Relaxed crystal structures

PbAu2O2 (C2/c), relaxed in r2SCAN:
{"group": "C2/c", "cell": {"a": 8.516, "b": 9.226, "c": 6.395, "beta": 134.32}, "sites": [["Pb", "4e", 0, 0.3672, 0.25], ["Au", "4a", 0, 0, 0], ["Au", "4c", 0.25, 0.25, 0], ["O", "8f", 0.1718, 0.1865, 0.2257]]}

Cu2CdO2 (C2/c), relaxed in r2SCAN:
{"group": "C2/c", "cell": {"a": 7.763, "b": 7.633, "c": 6.06, "beta": 132.79}, "sites": [["Cd", "4e", 0, 0.3684, 0.25], ["Cu", "4a", 0, 0, 0], ["Cu", "4c", 0.25, 0.25, 0], ["O", "8f", 0.236, 0.1548, 0.2662]]}

Cu2CdO2 (I41/amd), relaxed in r2SCAN:
{"group": "I4_1/amd", "origin": 2, "cell": {"a": 5.319, "c": 9.094}, "sites": [["Cd", "4b", 0, 0.25, 0.375], ["Cu", "8c", 0, 0, 0], ["O", "8e", 0, 0.25, 0.139]]}

YbCu2O2 (I41/amd), relaxed in r2SCAN:
{"group": "I4_1/amd", "origin": 2, "cell": {"a": 5.191, "c": 9.622}, "sites": [["Yb", "4b", 0, 0.25, 0.375], ["Cu", "8c", 0, 0, 0], ["O", "8e", 0, 0.25, 0.1374]]}

PbPd2O2 (C2/c), no spin, relaxed in r2SCAN:
{"group": "C2/c", "cell": {"a": 7.931, "b": 8.464, "c": 6.373, "beta": 134.39}, "sites": [["Pb", "4e", 0, 0.391, 0.25], ["Pd", "4a", 0, 0, 0], ["Pd", "4c", 0.25, 0.25, 0], ["O", "8f", 0.1908, 0.189, 0.2456]]}
